Relaxed structures from a DFT study of interstitial C at the coincidence interface of NiAl(110) with Ru(0001)

They can include metastable forms and reference structures, such as a clean host or a free molecule. Learned potentials proposed many of the starting structures, and made any amorphous part.

A periodic cell (Al56CNi56Ru60), relaxed in r2SCAN with the first 31 atoms held:
173
Lattice="0 8.0993 0 -11.4542 -4.0497 0 -1.27 0 22.9982" pbc="T T T"
Ru -9.828 -2.694 18.972
Ru -12.131 -1.323 18.952
Ru -7.493 -1.332 18.971
Ru -9.79 0.001 18.965
Ru -5.289 0.001 19.039
Ru -12.131 1.324 18.952
Ru -7.493 1.334 18.971
Ru -2.93 1.272 18.964
Ru -9.828 2.695 18.972
Ru -5.188 2.766 18.962
Ru -12.036 4.05 19.011
Ru -7.566 4.05 18.987
Ru -5.188 5.334 18.962
Ru -2.93 6.829 18.964
Ru -2.924 4.05 19.089
Al -11.429 -2.161 21.174
Al -8.602 -2.043 21.175
Ni -7.287 0.001 21.225
Ni -4.118 0.001 21.246
Ni -1.669 0.001 21.24
Al -5.777 1.871 21.181
Al -8.602 2.044 21.175
Al -11.429 2.162 21.174
Al -2.874 2.252 21.186
Ni -9.928 4.05 21.223
Ni -4.55 4.05 21.21
Ni -1.196 4.05 21.193
Al -2.874 5.849 21.186
Al -5.777 6.229 21.181
Ni -10.062 0.001 21.402
Ni -7.091 4.05 21.38
Ni -8.774 -2.045 0.231
Ni -5.897 -2.004 0.233
Al -4.452 0.001 0.214
Ni -8.773 2.049 0.231
Ni -5.896 2.008 0.234
Ni -3.036 2.036 0.203
Ni -0.18 2.037 0.201
Al -10.226 4.051 0.195
Al -1.607 4.051 0.213
Ni -3.034 6.067 0.204
Ni -0.181 6.067 0.2
Al -10.211 0.003 0.298
Al -7.333 0.001 0.278
Al -1.615 0.003 0.298
Al -7.324 4.052 0.255
Al -4.456 4.052 0.308
Ni -8.779 4.053 2.237
Al -10.207 -2.025 2.259
Al -7.338 -2.022 2.266
Ni -8.771 0.003 2.288
Ni -5.893 0.003 2.262
Ni -3.052 0.003 2.274
Ni -0.174 0.004 2.262
Al -10.207 2.032 2.259
Al -7.338 2.027 2.266
Al -4.469 2.024 2.262
Al -1.612 2.029 2.255
Ni -5.907 4.052 2.277
Ni -3.027 4.052 2.273
Ni -0.192 4.053 2.273
Al -4.468 6.081 2.262
Al -1.612 6.076 2.255
Ni -11.639 -2.025 4.285
Ni -8.772 -2.016 4.289
Al -10.211 0.002 4.292
Al -7.328 0.003 4.299
Al -4.484 0.003 4.299
Al -1.618 0.003 4.28
Ni -11.639 2.029 4.285
Ni -8.773 2.02 4.288
Ni -5.907 2.034 4.29
Ni -3.047 2.026 4.289
Al -10.202 4.052 4.275
Al -7.352 4.052 4.279
Al -4.469 4.053 4.283
Al -1.613 4.052 4.286
Ni -5.907 6.071 4.288
Ni -3.046 6.079 4.289
Al -10.216 -2.023 6.311
Al -7.341 -2.019 6.316
Ni -11.657 0.002 6.307
Ni -8.775 0.002 6.308
Ni -3.052 0.001 6.308
Al -10.216 2.027 6.311
Al -7.342 2.024 6.317
Al -4.474 2.021 6.321
Al -1.62 2.029 6.315
Ni -11.643 4.052 6.282
Ni -8.789 4.052 6.296
Ni -5.907 4.051 6.276
Ni -3.033 4.052 6.3
Al -4.475 6.083 6.32
Al -1.619 6.075 6.315
Ni -5.903 0.003 6.356
Ni -8.792 -2.038 8.345
Al -10.226 0.002 8.281
Al -7.369 0.003 8.345
Al -1.605 0.001 8.281
Ni -8.792 2.044 8.346
Al -10.259 4.053 8.313
Al -7.349 4.053 8.272
Al -4.452 4.051 8.26
Ni -11.665 -2.009 8.363
Al -4.447 0.004 8.389
Ni -11.662 2.013 8.364
Ni -5.903 2.006 8.363
Ni -3.035 2.037 8.377
Al -1.615 4.054 8.37
Ni -5.901 6.098 8.363
Ni -3.038 6.068 8.375
Ni -5.848 4.056 10.147
Ni -8.906 0.004 10.264
Ni -2.823 0.006 10.323
Ni -8.815 4.053 10.274
Al -10.219 -2.155 10.382
Al -7.341 -1.947 10.373
Ni -11.42 0.005 10.38
Ni -5.965 0.004 10.37
Al -4.498 1.919 10.424
Al -7.34 1.955 10.374
Al -10.219 2.164 10.384
Al -1.634 2.234 10.408
Ni -11.799 4.054 10.353
Ni -3.244 4.053 10.38
Al -1.637 5.875 10.404
Al -4.495 6.19 10.425
C -7.31 4.055 11.417
Ru -1.409 4.054 12.528
Ru -8.28 -2.68 12.579
Ru -10.56 -1.269 12.643
Ru -5.928 -1.317 12.639
Ru -8.173 0.004 12.611
Ru -3.708 0.006 12.617
Ru -10.559 1.274 12.643
Ru -5.929 1.324 12.64
Ru -1.349 1.285 12.638
Ru -8.278 2.688 12.58
Ru -3.622 2.71 12.638
Ru -10.535 4.053 12.589
Ru -3.622 5.395 12.64
Ru -1.347 6.819 12.636
Ru -5.849 4.052 12.686
Ru -9.795 -2.699 14.739
Ru -7.497 -1.364 14.726
Ru -12.088 -1.345 14.715
Ru -9.758 0.002 14.743
Ru -12.087 1.349 14.715
Ru -2.912 1.342 14.725
Ru -7.498 1.369 14.729
Ru -9.796 2.704 14.738
Ru -2.913 6.762 14.722
Ru -5.221 0.003 14.766
Ru -5.191 2.696 14.754
Ru -12.056 4.051 14.785
Ru -7.502 4.052 14.767
Ru -2.921 4.051 14.778
Ru -5.192 5.41 14.753
Ru -3.702 0.001 16.841
Ru -1.389 4.052 16.816
Ru -5.964 -1.354 16.88
Ru -10.555 -1.338 16.87
Ru -8.248 0 16.873
Ru -10.555 1.339 16.872
Ru -1.382 1.345 16.882
Ru -5.963 1.356 16.88
Ru -8.266 2.699 16.872
Ru -3.662 2.698 16.882
Ru -10.533 4.05 16.864
Ru -5.987 4.051 16.894
Ru -8.266 5.402 16.873
Ru -3.661 5.405 16.881
Ru -1.383 6.756 16.881

A periodic cell (Al56CNi56Ru60), relaxed in r2SCAN with the first 31 atoms held:
173
Lattice="0 8.0993 0 -11.4542 -4.0497 0 -1.27 0 22.9982" pbc="T T T"
Ru -9.828 -2.694 18.972
Ru -12.131 -1.323 18.952
Ru -7.493 -1.332 18.971
Ru -9.79 0.001 18.965
Ru -5.289 0.001 19.039
Ru -12.131 1.324 18.952
Ru -7.493 1.334 18.971
Ru -2.93 1.272 18.964
Ru -9.828 2.695 18.972
Ru -5.188 2.766 18.962
Ru -12.036 4.05 19.011
Ru -7.566 4.05 18.987
Ru -5.188 5.334 18.962
Ru -2.93 6.829 18.964
Ru -2.924 4.05 19.089
Al -11.429 -2.161 21.174
Al -8.602 -2.043 21.175
Ni -7.287 0.001 21.225
Ni -4.118 0.001 21.246
Ni -1.669 0.001 21.24
Al -5.777 1.871 21.181
Al -8.602 2.044 21.175
Al -11.429 2.162 21.174
Al -2.874 2.252 21.186
Ni -9.928 4.05 21.223
Ni -4.55 4.05 21.21
Ni -1.196 4.05 21.193
Al -2.874 5.849 21.186
Al -5.777 6.229 21.181
Ni -10.062 0.001 21.402
Ni -7.091 4.05 21.38
Ni -8.759 -2.045 0.231
Ni -5.878 -2.005 0.233
Al -4.432 0.002 0.209
Ni -8.758 2.049 0.231
Ni -5.878 2.009 0.233
Ni -3.019 2.037 0.201
Ni -0.164 2.038 0.199
Al -10.21 4.051 0.198
Al -1.59 4.051 0.209
Ni -3.016 6.067 0.202
Ni -0.165 6.066 0.199
Al -10.197 0.003 0.294
Al -7.317 0.002 0.271
Al -1.594 0.003 0.296
Al -7.309 4.052 0.258
Al -4.44 4.052 0.307
Ni -5.858 0.003 2.243
Ni -8.75 4.053 2.248
Al -10.178 -2.027 2.257
Al -7.306 -2.023 2.263
Ni -8.743 0.003 2.271
Ni -3.012 0.003 2.269
Ni -0.144 0.004 2.269
Al -10.179 2.033 2.257
Al -7.306 2.029 2.263
Al -4.433 2.025 2.258
Al -1.578 2.029 2.252
Ni -5.875 4.053 2.284
Ni -2.993 4.053 2.268
Ni -0.164 4.053 2.265
Al -4.433 6.08 2.258
Al -1.578 6.077 2.252
Ni -11.596 -2.026 4.286
Ni -8.73 -2.016 4.281
Al -10.171 0.002 4.275
Al -7.279 0.003 4.27
Al -4.424 0.002 4.275
Al -1.568 0.003 4.287
Ni -11.596 2.031 4.286
Ni -8.731 2.021 4.279
Ni -5.855 2.034 4.281
Ni -2.994 2.028 4.285
Al -10.156 4.052 4.287
Al -7.306 4.052 4.289
Al -4.422 4.053 4.284
Al -1.571 4.052 4.282
Ni -5.856 6.07 4.281
Ni -2.993 6.077 4.286
Al -10.157 -2.03 6.31
Al -7.279 -2.027 6.297
Ni -11.606 0.002 6.285
Ni -8.716 0.001 6.252
Ni -5.815 0.002 6.287
Ni -2.991 0.001 6.307
Al -10.156 2.033 6.31
Al -7.279 2.03 6.296
Al -4.408 2.025 6.313
Al -1.559 2.027 6.324
Ni -11.582 4.051 6.304
Ni -8.73 4.051 6.333
Ni -5.841 4.051 6.297
Ni -2.976 4.051 6.303
Al -4.408 6.078 6.312
Al -1.559 6.076 6.324
Al -10.158 0.001 8.216
Al -7.216 0.001 8.22
Ni -8.702 -2.04 8.338
Al -1.546 0.001 8.289
Ni -8.702 2.044 8.336
Ni -5.825 2.019 8.34
Al -4.396 4.05 8.293
Al -7.278 4.052 8.3
Ni -5.822 6.085 8.341
Ni -11.58 -2.02 8.382
Al -4.38 0.003 8.372
Ni -11.578 2.023 8.383
Ni -2.978 2.039 8.38
Al -10.159 4.052 8.362
Al -1.556 4.053 8.362
Ni -2.981 6.064 8.379
Ni -8.674 0.005 10.021
Ni -5.827 4.053 10.181
Ni -11.34 0.003 10.334
Ni -5.914 0.003 10.332
Ni -2.787 0.004 10.334
Al -10.091 -2.203 10.382
Al -7.248 -1.994 10.409
Al -4.446 1.914 10.415
Al -7.248 2 10.41
Al -10.091 2.21 10.38
Al -1.566 2.242 10.409
Ni -11.776 4.053 10.359
Ni -8.554 4.052 10.383
Ni -3.21 4.052 10.401
Al -1.568 5.865 10.407
Al -4.445 6.192 10.418
C -9.812 0.009 11.499
Ru -1.45 4.055 12.546
Ru -5.957 -1.354 12.615
Ru -8.173 0.004 12.576
Ru -3.753 0.007 12.603
Ru -1.399 1.279 12.644
Ru -5.956 1.363 12.616
Ru -3.646 2.719 12.64
Ru -8.274 2.756 12.645
Ru -10.5 4.055 12.55
Ru -5.977 4.057 12.637
Ru -8.275 5.353 12.644
Ru -3.647 5.388 12.643
Ru -1.399 6.829 12.642
Ru -10.617 -1.37 12.655
Ru -10.618 1.383 12.656
Ru -9.811 -2.687 14.743
Ru -12.123 -1.344 14.735
Ru -7.517 -1.347 14.732
Ru -2.94 1.34 14.724
Ru -12.123 1.35 14.736
Ru -7.517 1.356 14.732
Ru -9.81 2.693 14.743
Ru -5.219 2.712 14.724
Ru -7.511 4.054 14.741
Ru -5.219 5.396 14.728
Ru -2.94 6.766 14.723
Ru -9.794 0.003 14.777
Ru -5.249 0.004 14.751
Ru -12.075 4.052 14.788
Ru -2.941 4.051 14.783
Ru -3.717 0.002 16.835
Ru -10.542 4.051 16.848
Ru -1.41 4.052 16.843
Ru -5.974 -1.354 16.859
Ru -10.569 -1.34 16.886
Ru -8.258 0.001 16.882
Ru -10.569 1.341 16.886
Ru -1.397 1.343 16.883
Ru -5.973 1.359 16.858
Ru -8.271 2.699 16.88
Ru -3.679 2.697 16.878
Ru -5.998 4.05 16.886
Ru -8.272 5.402 16.881
Ru -3.678 5.406 16.878
Ru -1.397 6.76 16.881

A periodic cell (Al56CNi56Ru60), relaxed in r2SCAN with the first 31 atoms held:
173
Lattice="0 8.0993 0 -11.4542 -4.0497 0 -1.27 0 22.9982" pbc="T T T"
Ru -9.828 -2.694 18.972
Ru -12.131 -1.323 18.952
Ru -7.493 -1.332 18.971
Ru -9.79 0.001 18.965
Ru -5.289 0.001 19.039
Ru -12.131 1.324 18.952
Ru -7.493 1.334 18.971
Ru -2.93 1.272 18.964
Ru -9.828 2.695 18.972
Ru -5.188 2.766 18.962
Ru -12.036 4.05 19.011
Ru -7.566 4.05 18.987
Ru -5.188 5.334 18.962
Ru -2.93 6.829 18.964
Ru -2.924 4.05 19.089
Al -11.429 -2.161 21.174
Al -8.602 -2.043 21.175
Ni -7.287 0.001 21.225
Ni -4.118 0.001 21.246
Ni -1.669 0.001 21.24
Al -5.777 1.871 21.181
Al -8.602 2.044 21.175
Al -11.429 2.162 21.174
Al -2.874 2.252 21.186
Ni -9.928 4.05 21.223
Ni -4.55 4.05 21.21
Ni -1.196 4.05 21.193
Al -2.874 5.849 21.186
Al -5.777 6.229 21.181
Ni -10.062 0.001 21.402
Ni -7.091 4.05 21.38
Ni -8.778 -2.04 0.229
Ni -5.897 -1.997 0.233
Al -4.453 0.008 0.212
Ni -5.897 2.015 0.232
Ni -3.04 2.044 0.201
Ni -0.182 2.044 0.2
Ni -8.775 2.056 0.23
Al -10.229 4.056 0.194
Al -1.612 4.057 0.214
Ni -3.035 6.076 0.207
Ni -0.188 6.074 0.202
Al -10.216 0.012 0.295
Al -7.336 0.008 0.274
Al -1.617 0.012 0.297
Al -7.325 4.059 0.256
Al -4.458 4.061 0.31
Ni -8.786 4.066 2.237
Al -10.213 -2.012 2.254
Al -7.343 -2.009 2.263
Ni -8.779 0.018 2.278
Ni -5.897 0.017 2.252
Ni -3.054 0.016 2.272
Ni -0.181 0.018 2.262
Al -10.215 2.046 2.256
Al -7.342 2.042 2.263
Al -4.474 2.038 2.263
Al -1.617 2.043 2.254
Ni -5.91 4.068 2.283
Ni -3.032 4.064 2.278
Ni -0.2 4.067 2.273
Al -4.472 6.093 2.266
Al -1.617 6.089 2.26
Ni -11.644 -2.002 4.279
Ni -8.783 -1.997 4.279
Ni -5.919 -2.008 4.289
Al -10.218 0.023 4.287
Al -7.343 0.023 4.281
Al -4.493 0.022 4.29
Al -1.618 0.022 4.282
Ni -11.643 2.048 4.29
Ni -8.784 2.044 4.28
Ni -3.051 2.042 4.285
Ni -5.918 2.053 4.286
Al -10.207 4.072 4.273
Al -7.36 4.072 4.282
Al -4.478 4.073 4.294
Al -1.622 4.073 4.295
Ni -3.051 6.1 4.297
Al -10.215 -1.999 6.308
Al -7.365 -1.997 6.31
Ni -11.653 0.029 6.309
Ni -8.783 0.028 6.296
Ni -5.94 0.027 6.318
Ni -3.057 0.034 6.292
Al -10.218 2.053 6.318
Al -7.366 2.052 6.306
Al -4.49 2.055 6.308
Al -1.619 2.059 6.309
Ni -11.625 4.077 6.286
Ni -8.803 4.076 6.307
Ni -5.928 4.078 6.299
Ni -3.047 4.092 6.322
Al -4.492 6.107 6.316
Al -1.619 6.103 6.323
Al -10.223 0.03 8.278
Al -7.39 0.027 8.347
Al -4.521 0.035 8.305
Al -1.592 0.03 8.251
Ni -5.951 2.039 8.333
Ni -3.046 2.072 8.336
Al -7.379 4.08 8.291
Al -4.486 4.083 8.298
Ni -5.948 6.118 8.344
Ni -11.632 -1.989 8.357
Ni -8.803 -2.013 8.363
Ni -11.638 2.048 8.39
Ni -8.797 2.07 8.367
Al -10.231 4.075 8.369
Al -1.624 4.096 8.363
Ni -3.066 6.118 8.374
Ni -2.999 0.011 10.126
Ni -5.95 4.109 10.173
Ni -8.919 0.033 10.273
Ni -5.968 0.031 10.347
Al -1.556 2.289 10.336
Al -10.192 -2.196 10.402
Al -7.356 -1.919 10.419
Ni -11.397 0.046 10.377
Al -7.344 1.984 10.413
Al -4.579 2.029 10.355
Al -10.192 2.245 10.417
Ni -11.87 4.047 10.364
Ni -8.616 4.071 10.385
Ni -3.253 4.1 10.379
Al -1.661 5.917 10.397
Al -4.54 6.178 10.416
C -2.928 1.245 11.517
Ru -10.489 4.05 12.537
Ru -1.382 4.084 12.541
Ru -5.959 -1.365 12.621
Ru -10.55 -1.262 12.636
Ru -3.732 -0.109 12.632
Ru -8.169 -0.004 12.603
Ru -10.546 1.275 12.646
Ru -1.288 1.311 12.619
Ru -5.972 1.352 12.627
Ru -8.263 2.731 12.636
Ru -3.673 2.741 12.611
Ru -5.952 4.044 12.635
Ru -8.28 5.365 12.635
Ru -3.623 5.381 12.642
Ru -1.323 6.767 12.667
Ru -9.799 -2.691 14.74
Ru -7.497 -1.355 14.741
Ru -12.092 -1.346 14.712
Ru -9.755 0 14.738
Ru -5.226 0 14.742
Ru -12.078 1.348 14.733
Ru -9.794 2.695 14.738
Ru -5.197 2.705 14.725
Ru -7.496 4.052 14.717
Ru -5.199 5.387 14.739
Ru -2.904 6.751 14.73
Ru -2.908 1.34 14.778
Ru -7.498 1.351 14.75
Ru -2.916 4.046 14.772
Ru -12.065 4.052 14.778
Ru -3.707 -0.008 16.845
Ru -10.532 4.05 16.841
Ru -1.389 4.052 16.834
Ru -5.961 -1.357 16.859
Ru -10.556 -1.339 16.872
Ru -8.25 -0.004 16.877
Ru -10.552 1.338 16.879
Ru -1.376 1.342 16.893
Ru -5.958 1.357 16.881
Ru -8.261 2.702 16.863
Ru -3.667 2.7 16.886
Ru -5.988 4.047 16.881
Ru -8.263 5.395 16.864
Ru -3.664 5.4 16.875
Ru -1.38 6.76 16.905

A periodic cell (Al56CNi56Ru60), relaxed in r2SCAN with the first 31 atoms held:
173
Lattice="0 8.0993 0 -11.4542 -4.0497 0 -1.27 0 22.9982" pbc="T T T"
Ru -9.828 -2.694 18.972
Ru -12.131 -1.323 18.952
Ru -7.493 -1.332 18.971
Ru -9.79 0.001 18.965
Ru -5.289 0.001 19.039
Ru -12.131 1.324 18.952
Ru -7.493 1.334 18.971
Ru -2.93 1.272 18.964
Ru -9.828 2.695 18.972
Ru -5.188 2.766 18.962
Ru -12.036 4.05 19.011
Ru -7.566 4.05 18.987
Ru -5.188 5.334 18.962
Ru -2.93 6.829 18.964
Ru -2.924 4.05 19.089
Al -11.429 -2.161 21.174
Al -8.602 -2.043 21.175
Ni -7.287 0.001 21.225
Ni -4.118 0.001 21.246
Ni -1.669 0.001 21.24
Al -5.777 1.871 21.181
Al -8.602 2.044 21.175
Al -11.429 2.162 21.174
Al -2.874 2.252 21.186
Ni -9.928 4.05 21.223
Ni -4.55 4.05 21.21
Ni -1.196 4.05 21.193
Al -2.874 5.849 21.186
Al -5.777 6.229 21.181
Ni -10.062 0.001 21.402
Ni -7.091 4.05 21.38
Ni -8.799 -2.046 0.231
Ni -5.92 -2.006 0.232
Al -4.477 0.001 0.213
Ni -8.798 2.049 0.231
Ni -5.92 2.008 0.233
Ni -3.063 2.036 0.201
Ni -0.207 2.036 0.201
Al -10.253 4.05 0.196
Al -1.639 4.05 0.212
Ni -3.061 6.067 0.203
Ni -0.21 6.066 0.201
Al -10.239 0.002 0.294
Al -7.356 0.001 0.276
Al -1.641 0.003 0.297
Al -7.348 4.052 0.258
Al -4.481 4.052 0.312
Ni -8.831 4.052 2.241
Al -10.262 -2.028 2.254
Al -7.386 -2.024 2.265
Ni -8.824 0.002 2.275
Ni -5.938 0.002 2.255
Ni -3.099 0.001 2.272
Ni -0.23 0.002 2.266
Al -10.262 2.031 2.254
Al -7.386 2.027 2.265
Al -4.516 2.023 2.266
Al -1.664 2.027 2.254
Ni -5.952 4.051 2.286
Ni -3.076 4.05 2.283
Ni -0.25 4.051 2.265
Al -4.515 6.078 2.266
Al -1.664 6.075 2.255
Ni -8.856 -2.021 4.279
Al -10.295 0.001 4.274
Al -7.406 0 4.279
Al -4.549 0 4.292
Al -1.685 0 4.288
Ni -8.856 2.022 4.278
Ni -5.976 2.032 4.292
Ni -3.111 2.024 4.295
Ni -0.264 2.024 4.286
Al -10.283 4.05 4.278
Al -7.427 4.05 4.281
Al -4.537 4.05 4.297
Al -1.688 4.051 4.296
Ni -5.976 6.068 4.291
Ni -3.111 6.077 4.295
Ni -0.264 6.077 4.286
Al -10.317 -2.03 6.31
Al -7.451 -2.026 6.295
Ni -11.746 -0.001 6.307
Ni -8.896 -0.001 6.266
Ni -6.004 0 6.311
Ni -3.13 -0.001 6.304
Al -10.317 2.028 6.31
Al -7.452 2.025 6.295
Al -4.564 2.021 6.32
Al -1.709 2.027 6.334
Ni -11.735 4.049 6.311
Ni -8.9 4.049 6.301
Ni -6.004 4.05 6.292
Ni -3.124 4.049 6.331
Al -4.564 6.078 6.32
Al -1.709 6.071 6.334
Ni -8.919 -2.054 8.342
Al -10.328 -0.002 8.276
Al -7.533 0 8.258
Al -4.593 0 8.332
Al -1.724 -0.002 8.309
Ni -6.045 2.005 8.32
Ni -8.921 2.053 8.341
Al -7.484 4.049 8.269
Al -4.594 4.048 8.299
Ni -6.042 6.093 8.321
Ni -11.756 -2.025 8.387
Ni -11.752 2.023 8.388
Ni -3.158 2.036 8.393
Al -10.346 4.05 8.368
Al -1.711 4.05 8.391
Ni -3.162 6.061 8.392
Ni -6.086 4.048 10.158
Ni -8.998 0 10.266
Ni -6.301 0 10.253
Ni -3.069 0.001 10.3
Al -10.318 -2.222 10.399
Al -7.483 -1.989 10.383
Ni -11.472 0.003 10.377
Al -7.485 1.989 10.383
Al -4.661 2.024 10.364
Al -10.318 2.225 10.4
Al -1.749 2.223 10.425
Ni -3.346 4.05 10.392
Ni -11.993 4.051 10.401
Ni -8.739 4.05 10.377
Al -1.751 5.879 10.422
Al -4.661 6.075 10.367
C -4.796 0.002 11.331
Ru -5.894 -1.356 12.533
Ru -5.896 1.363 12.533
Ru -10.472 4.052 12.526
Ru -1.366 4.055 12.527
Ru -10.498 -1.263 12.636
Ru -8.162 0.003 12.605
Ru -10.499 1.267 12.638
Ru -3.574 2.725 12.644
Ru -8.236 2.75 12.639
Ru -5.886 4.055 12.62
Ru -8.236 5.354 12.638
Ru -3.574 5.378 12.646
Ru -1.305 1.309 12.661
Ru -1.307 6.797 12.658
Ru -3.525 0.003 12.768
Ru -9.768 -2.693 14.73
Ru -12.048 -1.34 14.72
Ru -7.459 -1.343 14.73
Ru -9.72 0.003 14.744
Ru -12.048 1.344 14.72
Ru -7.458 1.347 14.733
Ru -9.769 2.697 14.729
Ru -5.173 2.698 14.706
Ru -7.455 4.053 14.718
Ru -5.174 5.407 14.71
Ru -5.199 0.003 14.775
Ru -2.869 1.377 14.78
Ru -12.034 4.05 14.794
Ru -2.898 4.05 14.778
Ru -2.869 6.728 14.78
Ru -10.511 4.051 16.842
Ru -1.374 4.053 16.816
Ru -5.947 -1.359 16.866
Ru -10.535 -1.338 16.874
Ru -8.231 0 16.887
Ru -3.688 0.001 16.853
Ru -10.536 1.339 16.876
Ru -1.359 1.347 16.893
Ru -5.946 1.361 16.866
Ru -8.244 2.702 16.858
Ru -3.656 2.704 16.898
Ru -5.97 4.05 16.88
Ru -8.244 5.398 16.86
Ru -3.656 5.397 16.896
Ru -1.359 6.754 16.892

A periodic cell (Al56CNi56Ru60), relaxed in r2SCAN with the first 31 atoms held:
173
Lattice="0 8.0993 0 -11.4542 -4.0497 0 -1.27 0 22.9982" pbc="T T T"
Ru -9.828 -2.694 18.972
Ru -12.131 -1.323 18.952
Ru -7.493 -1.332 18.971
Ru -9.79 0.001 18.965
Ru -5.289 0.001 19.039
Ru -12.131 1.324 18.952
Ru -7.493 1.334 18.971
Ru -2.93 1.272 18.964
Ru -9.828 2.695 18.972
Ru -5.188 2.766 18.962
Ru -12.036 4.05 19.011
Ru -7.566 4.05 18.987
Ru -5.188 5.334 18.962
Ru -2.93 6.829 18.964
Ru -2.924 4.05 19.089
Al -11.429 -2.161 21.174
Al -8.602 -2.043 21.175
Ni -7.287 0.001 21.225
Ni -4.118 0.001 21.246
Ni -1.669 0.001 21.24
Al -5.777 1.871 21.181
Al -8.602 2.044 21.175
Al -11.429 2.162 21.174
Al -2.874 2.252 21.186
Ni -9.928 4.05 21.223
Ni -4.55 4.05 21.21
Ni -1.196 4.05 21.193
Al -2.874 5.849 21.186
Al -5.777 6.229 21.181
Ni -10.062 0.001 21.402
Ni -7.091 4.05 21.38
Ni -8.773 -2.046 0.23
Ni -5.892 -2.005 0.233
Al -4.449 0.001 0.214
Ni -8.771 2.049 0.23
Ni -5.892 2.008 0.234
Ni -3.034 2.036 0.202
Ni -0.18 2.038 0.201
Al -10.226 4.05 0.195
Al -1.607 4.051 0.213
Ni -3.033 6.068 0.203
Ni -0.181 6.066 0.2
Al -10.21 0.003 0.298
Al -7.33 0.001 0.276
Al -1.613 0.002 0.299
Al -7.322 4.052 0.255
Al -4.453 4.052 0.308
Ni -8.776 4.052 2.236
Al -10.205 -2.026 2.256
Al -7.333 -2.022 2.263
Ni -8.765 0.003 2.283
Ni -5.887 0.003 2.26
Ni -3.047 0.003 2.278
Ni -0.174 0.003 2.264
Al -10.205 2.031 2.256
Al -7.332 2.027 2.264
Al -4.464 2.024 2.265
Al -1.61 2.028 2.257
Ni -5.9 4.052 2.277
Ni -3.025 4.052 2.275
Ni -0.193 4.053 2.271
Al -4.463 6.08 2.264
Al -1.61 6.076 2.257
Ni -11.634 -2.022 4.284
Ni -8.765 -2.018 4.281
Al -10.199 0.002 4.282
Al -7.323 0.002 4.294
Al -4.481 0.002 4.302
Al -1.608 0.002 4.287
Ni -11.634 2.026 4.284
Ni -8.765 2.022 4.281
Ni -5.902 2.033 4.291
Ni -3.043 2.023 4.296
Al -10.199 4.052 4.27
Al -7.345 4.052 4.276
Al -4.464 4.052 4.287
Al -1.612 4.052 4.29
Ni -5.902 6.07 4.29
Ni -3.043 6.081 4.297
Al -10.198 -2.025 6.304
Al -7.34 -2.018 6.313
Ni -11.631 0.001 6.289
Ni -8.763 0.002 6.303
Ni -3.045 0.001 6.309
Al -10.198 2.028 6.304
Al -7.34 2.021 6.313
Al -4.475 2.023 6.328
Al -1.606 2.026 6.315
Ni -11.618 4.051 6.294
Ni -8.789 4.051 6.285
Ni -5.905 4.051 6.28
Ni -3.037 4.051 6.312
Al -4.476 6.079 6.327
Al -1.606 6.076 6.315
Ni -5.909 0.001 6.355
Al -7.386 4.051 8.238
Al -10.217 0.001 8.276
Al -1.594 0.001 8.281
Al -4.482 4.051 8.306
Al -1.566 4.052 8.319
Ni -11.612 -2.032 8.35
Ni -8.785 -2.027 8.359
Al -7.368 0.002 8.374
Al -4.445 0.003 8.367
Ni -11.61 2.035 8.352
Ni -8.786 2.03 8.358
Ni -5.921 2.006 8.367
Ni -3.031 2.046 8.363
Al -10.21 4.052 8.354
Ni -5.92 6.098 8.366
Ni -3.034 6.057 8.361
Ni -6.071 4.056 10.15
Ni -8.97 0.004 10.287
Ni -2.862 0.003 10.306
Ni -2.967 4.052 10.313
Al -10.174 -2.197 10.396
Al -7.353 -1.913 10.429
Ni -11.475 0.004 10.359
Ni -5.904 0.003 10.376
Al -7.353 1.92 10.429
Al -4.495 1.944 10.377
Al -10.174 2.204 10.398
Al -1.572 2.153 10.376
Ni -11.804 4.053 10.357
Ni -8.634 4.053 10.36
Al -1.574 5.952 10.374
Al -4.494 6.161 10.377
C -4.572 4.05 11.298
Ru -10.477 4.053 12.536
Ru -10.563 -1.273 12.63
Ru -5.945 -1.323 12.634
Ru -8.172 0.002 12.607
Ru -3.713 0.005 12.62
Ru -10.562 1.281 12.632
Ru -5.947 1.331 12.635
Ru -8.26 2.747 12.637
Ru -3.606 2.712 12.578
Ru -1.35 4.055 12.586
Ru -8.26 5.359 12.638
Ru -3.608 5.391 12.58
Ru -1.358 6.82 12.649
Ru -1.358 1.285 12.652
Ru -5.967 4.054 12.69
Ru -9.798 -2.687 14.734
Ru -12.091 -1.351 14.721
Ru -7.496 -1.358 14.742
Ru -9.759 0.003 14.724
Ru -2.922 1.336 14.738
Ru -12.09 1.356 14.722
Ru -7.496 1.363 14.744
Ru -9.798 2.693 14.733
Ru -2.923 6.768 14.736
Ru -5.22 0.003 14.759
Ru -5.196 2.702 14.756
Ru -12.055 4.051 14.78
Ru -7.529 4.053 14.778
Ru -2.917 4.052 14.771
Ru -5.197 5.403 14.758
Ru -10.532 4.05 16.844
Ru -1.392 4.052 16.821
Ru -5.963 -1.354 16.875
Ru -10.557 -1.337 16.872
Ru -8.253 0 16.876
Ru -3.706 0.002 16.853
Ru -10.557 1.338 16.875
Ru -1.382 1.343 16.882
Ru -5.962 1.355 16.874
Ru -8.269 2.696 16.874
Ru -3.662 2.697 16.881
Ru -5.994 4.049 16.887
Ru -8.268 5.404 16.877
Ru -3.661 5.405 16.881
Ru -1.383 6.758 16.881
